Relaxed point defects in Ba3Sr6Mg6Cu6P8As4 (C2/m)

Each is one defect in a periodic cell, named by the atoms that it adds and removes. Nearby atoms may have rearranged, and its site needn't be the most stable one. Unless it was free, the lattice is the bulk crystal's, which may come from another functional.

One As vacancy (As11Ba9Cu18Mg18P24Sr18, charge +2, atomic moments summing to 0.3 μB), loosely relaxed in r2SCAN:
98
Lattice="11.0921 -6.4041 0.0002 11.0921 6.4041 0.0002 0.0003 0 16.1347" pbc="T T T"
Mg 12.322 -4.269 0.94
Mg 8.63 -2.133 0.912
Mg 16.02 -2.135 0.91
Mg 4.926 0 0.907
Mg 12.325 -0.002 0.91
Mg 19.722 0.004 0.911
Mg 8.628 2.136 0.916
Mg 16.022 2.135 0.878
Mg 12.321 4.273 0.914
P 9.862 -4.265 1.722
P 6.161 -2.132 1.673
P 13.556 -2.14 1.724
P 2.461 0.004 1.725
P 9.866 -0.003 1.701
P 17.257 0.001 1.677
P 6.154 2.134 1.695
P 13.555 2.135 1.674
P 9.86 4.278 1.699
Sr 14.821 0.042 3.537
Sr 18.443 2.142 3.547
Sr 14.811 4.224 3.541
Sr 11.092 -2.112 3.62
Sr 7.402 0.006 3.59
Sr 22.166 -0.009 3.621
Sr 3.723 2.125 3.612
Sr 11.089 2.141 3.601
Sr 7.4 4.264 3.593
Cu 9.441 -4.35 5.731
Cu 6.104 -2.063 5.724
As 8.629 -2.112 5.746
As 16.048 -2.149 5.748
Cu 13.717 -1.7 5.733
Cu 2.76 -0.339 5.728
P 4.985 0.017 5.738
Cu 9.933 0.018 5.723
P 12.286 0.037 5.74
Cu 17.339 0.018 5.722
P 19.706 -0.045 5.736
Cu 6.142 2.057 5.726
As 8.631 2.138 5.749
Cu 13.544 2.05 5.724
As 16.03 2.138 5.736
Cu 9.803 4.333 5.726
As 12.305 4.263 5.749
Ba 11.097 -6.39 8.078
Ba 11.103 -2.125 8.087
Ba 18.492 -2.13 8.11
Ba 7.406 0.003 8.113
Ba 3.702 2.116 8.099
Ba 11.095 2.131 8.101
Ba 14.823 0.038 8.164
Ba 18.452 2.13 8.154
Ba 14.812 4.242 8.16
As 9.86 -4.27 10.36
Cu 12.364 -4.349 10.386
As 6.16 -2.127 10.419
Cu 8.675 -2.054 10.414
As 13.547 -2.142 10.358
Cu 16.062 -2.058 10.418
P 2.453 0.004 10.363
Cu 4.83 0 10.419
P 9.86 -0.005 10.384
Cu 12.23 -0.002 10.417
P 17.253 -0.006 10.425
Cu 19.627 0.001 10.418
As 6.149 2.132 10.382
Cu 8.674 2.056 10.417
As 13.541 2.133 10.417
As 9.858 4.277 10.376
Cu 12.363 4.354 10.414
Cu 16.063 2.058 10.47
Sr 11.096 -6.396 12.511
Sr 7.408 -4.268 12.517
Sr 14.776 -4.269 12.51
Sr 3.687 -2.125 12.519
Sr 11.096 -2.143 12.51
Sr 18.485 -2.133 12.513
Sr 7.395 0.001 12.516
Sr 14.782 -0.012 12.519
Sr 11.091 2.137 12.514
P 12.323 -4.27 14.448
P 8.635 -2.136 14.431
P 16.016 -2.139 14.43
P 4.92 0.005 14.428
P 12.321 -0.007 14.43
P 19.724 0.004 14.43
P 8.628 2.135 14.431
P 16.022 2.134 14.412
P 12.322 4.277 14.432
Mg 9.865 -4.268 15.2
Mg 6.165 -2.13 15.177
Mg 13.554 -2.14 15.199
Mg 2.46 0.005 15.203
Mg 9.86 0 15.193
Mg 17.256 -0.003 15.182
Mg 6.161 2.134 15.187
Mg 13.552 2.135 15.178
Mg 9.859 4.273 15.189

Ba in place of one As atom (As11Ba10Cu18Mg18P24Sr18, charge -1, atomic moments summing to 0.7 μB), relaxed in r2SCAN:
99
Lattice="11.0921 -6.4041 0.0002 11.0921 6.4041 0.0002 0.0003 0 16.1347" pbc="T T T"
Mg 12.324 -4.273 0.922
Mg 8.616 -2.136 0.885
Mg 16.026 -2.134 0.888
Mg 4.931 -0.012 0.886
Mg 12.329 0.007 0.884
Mg 19.708 -0.001 0.882
Mg 8.624 2.134 0.884
Mg 16.02 2.132 0.884
Mg 12.325 4.261 0.889
P 9.848 -4.269 1.653
P 6.16 -2.137 1.656
P 13.563 -2.13 1.661
P 2.466 -0.011 1.664
P 9.854 0.01 1.651
P 17.253 -0.005 1.655
P 6.17 2.127 1.656
P 13.553 2.134 1.656
P 9.85 4.26 1.652
Sr 11.054 -2.049 3.493
Sr 3.788 2.112 3.524
Sr 11.022 6.332 3.516
Sr 7.399 -0.002 3.595
Sr 14.803 0.023 3.554
Sr 11.083 2.135 3.6
Sr 18.457 2.131 3.558
Sr 14.8 4.241 3.569
Sr 7.395 4.255 3.594
As 16.068 -2.155 5.69
Cu 6.117 -2.072 5.719
As 8.642 -2.122 5.679
P 19.687 -0.068 5.669
P 5.006 -0.001 5.682
Cu 9.945 -0.005 5.725
P 12.287 0.035 5.673
Cu 17.337 0.008 5.718
Cu 6.148 2.044 5.731
Cu 13.536 2.039 5.72
As 8.639 2.127 5.709
As 16.031 2.133 5.707
Cu 9.811 4.333 5.73
As 12.316 4.26 5.684
Cu 9.391 -4.376 5.789
Cu 13.752 -1.664 5.823
Cu 2.772 -0.32 5.799
Ba 12.29 -4.177 6.204
Ba 3.694 -2.119 8.125
Ba 7.397 0.003 8.081
Ba 14.806 -0.001 8.147
Ba 11.086 2.135 8.08
Ba 18.484 2.131 8.13
Ba 7.393 4.261 8.085
Ba 11.024 -1.999 8.238
Ba 3.812 2.128 8.183
Ba 11.033 6.306 8.187
Cu 12.371 -4.35 10.285
As 9.852 -4.272 10.437
As 6.155 -2.131 10.418
Cu 8.657 -2.054 10.412
As 13.559 -2.133 10.445
Cu 16.069 -2.053 10.412
P 2.464 -0.006 10.448
Cu 4.837 -0.006 10.414
Cu 12.239 0.015 10.42
P 17.253 -0.005 10.429
Cu 19.618 -0.003 10.414
As 6.175 2.13 10.446
Cu 8.668 2.054 10.41
As 13.548 2.136 10.418
Cu 16.065 2.057 10.402
As 9.844 4.253 10.443
Cu 12.37 4.342 10.411
P 9.849 0.016 10.459
Sr 11.115 -6.388 12.474
Sr 7.398 -4.271 12.48
Sr 14.775 -4.274 12.478
Sr 3.697 -2.13 12.485
Sr 11.104 -2.146 12.48
Sr 18.486 -2.131 12.488
Sr 7.401 -0.001 12.488
Sr 14.8 -0.001 12.486
Sr 11.095 2.135 12.489
P 12.326 -4.272 14.435
P 8.629 -2.135 14.417
P 16.023 -2.138 14.421
P 4.929 -0.003 14.419
P 12.326 -0.002 14.418
P 19.721 0 14.414
P 8.628 2.133 14.42
P 16.023 2.132 14.415
P 12.325 4.27 14.42
Mg 9.864 -4.27 15.17
Mg 6.163 -2.137 15.165
Mg 13.558 -2.139 15.174
Mg 2.464 0.001 15.177
Mg 9.863 -0.003 15.164
Mg 17.256 -0.002 15.168
Mg 6.16 2.131 15.163
Mg 13.558 2.135 15.166
Mg 9.861 4.272 15.161

Cu in place of one P atom (As12Ba9Cu19Mg18P23Sr18, charge +1, atomic moments summing to 0.5 μB), relaxed in r2SCAN:
99
Lattice="11.0921 -6.4041 0.0002 11.0921 6.4041 0.0002 0.0003 0 16.1347" pbc="T T T"
Mg 12.327 -4.271 0.918
Mg 8.627 -2.135 0.915
Mg 16.024 -2.133 0.914
Mg 4.929 -0.003 0.93
Mg 12.33 0.001 0.905
Mg 19.719 -0.002 0.901
Mg 8.627 2.136 0.916
Mg 16.023 2.133 0.913
Mg 12.327 4.271 0.918
P 9.86 -4.27 1.683
P 6.163 -2.134 1.702
P 13.559 -2.133 1.688
P 2.471 0.001 1.713
P 9.864 0 1.689
P 17.258 -0.001 1.684
P 6.161 2.13 1.705
P 13.557 2.133 1.687
P 9.86 4.269 1.684
Sr 14.788 -4.228 3.618
Sr 11.1 -2.127 3.593
Sr 18.49 -2.125 3.604
Sr 7.426 0.001 3.614
Sr 14.796 0 3.614
Sr 22.158 -0.001 3.585
Sr 11.097 2.13 3.599
Sr 18.495 2.115 3.593
Sr 14.786 4.228 3.615
Cu 9.801 -4.354 5.722
As 12.335 -4.244 5.737
Cu 6.194 -2.205 5.715
As 8.667 -2.132 5.738
As 16.022 -2.102 5.735
Cu 13.505 -2.04 5.721
Cu 2.348 0.001 5.716
Cu 4.951 0 5.734
Cu 9.965 0.001 5.718
P 12.327 0.001 5.727
Cu 17.366 0 5.722
P 19.738 0.002 5.727
Cu 13.504 2.042 5.722
As 8.666 2.135 5.737
As 16.025 2.109 5.739
As 12.335 4.251 5.742
Cu 9.796 4.354 5.723
Cu 6.18 2.189 5.763
Ba 14.787 -4.252 8.082
Ba 11.094 -2.111 8.097
Ba 18.485 -2.125 8.095
Ba 7.389 0.007 8.064
Ba 14.802 0.001 8.07
Ba 22.165 0.001 8.105
Ba 11.092 2.118 8.093
Ba 18.49 2.119 8.094
Ba 14.79 4.264 8.079
As 9.851 -4.267 10.388
Cu 12.365 -4.349 10.411
As 6.153 -2.13 10.377
Cu 8.665 -2.052 10.41
As 13.552 -2.131 10.387
Cu 16.064 -2.054 10.412
P 2.461 0.002 10.382
Cu 4.83 0.002 10.4
P 9.848 0.002 10.393
Cu 12.23 0.001 10.415
P 17.246 0.001 10.4
Cu 19.619 0 10.419
As 6.151 2.13 10.386
Cu 8.663 2.053 10.411
As 13.552 2.135 10.382
Cu 16.064 2.056 10.412
As 9.851 4.267 10.388
Cu 12.367 4.352 10.411
Sr 7.391 -4.262 12.501
Sr 3.699 -2.127 12.502
Sr 11.087 -2.134 12.502
Sr 0.002 0.002 12.502
Sr 7.39 0.001 12.505
Sr 14.793 0.001 12.503
Sr 3.698 2.132 12.502
Sr 11.085 2.138 12.502
Sr 7.39 4.265 12.502
P 12.327 -4.271 14.428
P 8.625 -2.133 14.428
P 16.022 -2.138 14.427
P 4.926 0 14.436
P 12.324 0.001 14.42
P 19.716 0 14.418
P 8.624 2.134 14.429
P 16.022 2.138 14.425
P 12.327 4.273 14.427
Mg 9.86 -4.269 15.186
Mg 6.161 -2.131 15.192
Mg 13.558 -2.135 15.187
Mg 2.468 0.001 15.199
Mg 9.859 0.001 15.189
Mg 17.252 0.001 15.188
Mg 6.16 2.13 15.193
Mg 13.558 2.138 15.187
Mg 9.861 4.27 15.186
